Relaxed structures from a DFT study of a recoiling C atom in C (Fd-3m); bonded to 4 C, 184-atom cell at 0 K, 54° from pointing at a bonded neighbour, on a line that passes 0.4 Å from the C atom 2.9 Å ahead

They can include metastable forms, forms that only their symmetry keeps from distorting, and reference structures, such as a clean host or a free molecule. Many lattices were held, and may come from another functional. Learned potentials proposed many of the starting structures, and made any amorphous part.

A supercell after a recoil (184 C atoms), relaxed in r2SCAN:
184
Lattice="8.894 -3.5576 -5.3364 1.7788 1.7788 10.6728 0 -10.6728 -3.5576" pbc="T T T"
C 7.919 -13.408 -8.081
C 8.818 -12.533 -7.215
C 7.908 -11.717 -6.372
C 7.884 -7.966 -6.314
C 6.999 -12.592 -5.512
C 5.225 -10.697 -5.466
C 8.696 -10.954 -5.357
C 6.94 -8.751 -5.449
C 8.778 -7.111 -5.393
C 6.178 -11.599 -4.75
C 7.424 -10.751 -4.503
C 4.372 -9.823 -4.506
C 7.755 -9.415 -4.51
C 6.082 -7.965 -4.499
C 7.902 -6.24 -4.492
C 8.789 -12.527 -3.56
C 3.486 -10.7 -3.608
C 1.703 -8.928 -3.602
C 5.266 -8.935 -3.606
C 8.751 -8.854 -3.594
C 3.456 -7.153 -3.592
C 7.006 -7.112 -3.593
C 5.225 -5.368 -3.598
C 8.809 -5.369 -3.608
C 7.018 -3.627 -3.637
C 7.163 -10.699 -3.168
C 6.11 -2.769 -2.771
C 4.389 -11.578 -2.727
C 2.59 -9.81 -2.709
C 9.642 -9.829 -2.732
C 0.806 -8.048 -2.716
C 4.362 -8.041 -2.703
C 7.895 -7.986 -2.677
C 2.557 -6.269 -2.689
C 6.125 -6.243 -2.708
C 4.33 -4.492 -2.702
C 7.916 -4.487 -2.722
C 6.15 -9.803 -2.625
C 7.977 -11.655 -2.526
C 1.702 -10.712 -1.829
C 5.239 -10.697 -1.786
C 3.474 -8.918 -1.805
C 7.027 -8.885 -1.767
C 1.66 -7.149 -1.786
C 5.258 -7.144 -1.821
C 8.804 -7.127 -1.813
C 3.446 -5.39 -1.799
C 7.026 -5.363 -1.823
C 1.672 -3.608 -1.807
C 5.234 -3.61 -1.835
C 8.809 -3.597 -1.83
C 3.469 -1.812 -1.83
C 8.838 -10.718 -1.732
C 6.13 -11.601 -0.902
C 9.726 -11.594 -0.895
C 0.811 -9.83 -0.946
C 4.351 -9.812 -0.91
C 7.921 -9.805 -0.893
C 2.568 -7.999 -0.879
C 6.138 -8.016 -0.906
C 9.693 -8.038 -0.944
C 0.714 -6.275 -0.887
C 4.361 -6.26 -0.917
C 7.916 -6.245 -0.926
C 2.556 -4.536 -0.882
C 6.135 -4.479 -0.938
C 9.697 -4.482 -0.939
C 0.799 -2.695 -0.935
C 4.37 -2.698 -0.946
C 7.897 -2.72 -0.947
C 2.588 -0.919 -0.939
C 3.567 -7.165 -0.053
C 7.026 -3.592 -0.052
C 1.699 -1.811 -0.051
C 5.304 -1.776 -0.074
C 3.464 -10.709 -0.037
C 7.024 -10.707 -0.023
C 1.696 -8.942 -0.031
C 5.257 -8.928 -0.031
C 8.813 -8.922 -0.032
C 7.029 -7.133 -0.032
C 1.532 -5.375 -0.034
C 5.261 -5.363 -0.049
C 8.807 -5.364 -0.045
C 3.467 -3.605 -0.037
C 2.577 -9.822 0.848
C 7.916 -8.032 0.847
C 9.692 -6.261 0.84
C 6.14 -6.248 0.846
C 0.778 -4.458 0.846
C 4.373 -4.485 0.841
C 7.916 -4.474 0.841
C 2.589 -2.702 0.838
C 6.163 -2.682 0.839
C 0.809 -0.927 0.838
C 7.913 -11.601 0.851
C 6.133 -9.818 0.853
C 9.703 -9.818 0.85
C 0.78 -8.1 0.862
C 4.363 -8.024 0.851
C 9.692 -2.717 0.854
C 5.231 -10.707 1.733
C 8.807 -10.715 1.729
C 3.452 -8.913 1.723
C 7.025 -8.928 1.731
C 1.552 -7.166 1.728
C 5.259 -7.146 1.733
C 8.799 -7.146 1.727
C 7.026 -5.358 1.726
C 3.574 -5.349 1.743
C 1.696 -3.592 1.716
C 5.265 -3.573 1.726
C 8.803 -3.594 1.74
C 3.485 -1.811 1.72
C 7.034 -1.847 1.809
C 4.34 -9.811 2.615
C 7.907 -9.824 2.611
C 2.558 -7.992 2.575
C 6.133 -8.032 2.61
C 9.681 -8.041 2.615
C 4.366 -6.254 2.606
C 7.91 -6.243 2.604
C 2.575 -4.522 2.57
C 6.14 -4.471 2.62
C 9.689 -4.471 2.612
C 0.806 -2.701 2.618
C 4.361 -2.702 2.614
C 2.59 -0.924 2.616
C 7.916 -2.724 2.66
C 7.008 -10.723 3.486
C 1.687 -8.917 3.509
C 5.231 -8.925 3.49
C 8.802 -8.938 3.489
C 10.533 -7.152 3.52
C 3.458 -7.134 3.489
C 7.018 -7.131 3.484
C 1.678 -5.38 3.484
C 5.254 -5.362 3.513
C 8.789 -5.335 3.483
C 3.47 -3.601 3.495
C 7.02 -3.594 3.529
C 1.695 -1.815 3.504
C 5.237 -1.815 3.526
C 8.812 -1.82 3.531
C 6.112 -9.817 4.363
C 4.352 -8.034 4.384
C 7.897 -7.997 4.359
C 2.574 -6.258 4.387
C 6.13 -6.247 4.395
C 4.351 -4.48 4.394
C 7.897 -4.472 4.403
C 2.575 -2.71 4.391
C 6.122 -2.703 4.408
C 9.696 -2.709 4.401
C 4.346 -0.927 4.407
C 3.475 -8.924 5.284
C 1.712 -7.15 5.306
C 5.25 -7.145 5.281
C 3.465 -5.37 5.284
C 6.984 -5.332 5.297
C 1.69 -3.595 5.285
C 5.226 -3.584 5.298
C 8.791 -3.59 5.286
C 3.459 -1.818 5.294
C 7.013 -1.817 5.291
C 10.591 -1.828 5.277
C 1.689 -0.04 5.296
C 2.594 -8.04 6.183
C 4.359 -6.262 6.176
C 2.576 -4.484 6.18
C 6.104 -4.465 6.187
C 4.339 -2.703 6.187
C 7.9 -2.716 6.168
C 2.572 -0.93 6.183
C 6.117 -0.929 6.173
C 1.693 -5.371 7.072
C 3.455 -3.598 7.082
C 1.683 -1.817 7.072
C 5.231 -1.818 7.076
C 3.46 -0.037 7.072
C 2.563 -2.714 7.973
C 4.349 -0.933 7.969
C 2.582 0.862 7.952
C 1.687 -0.027 8.838
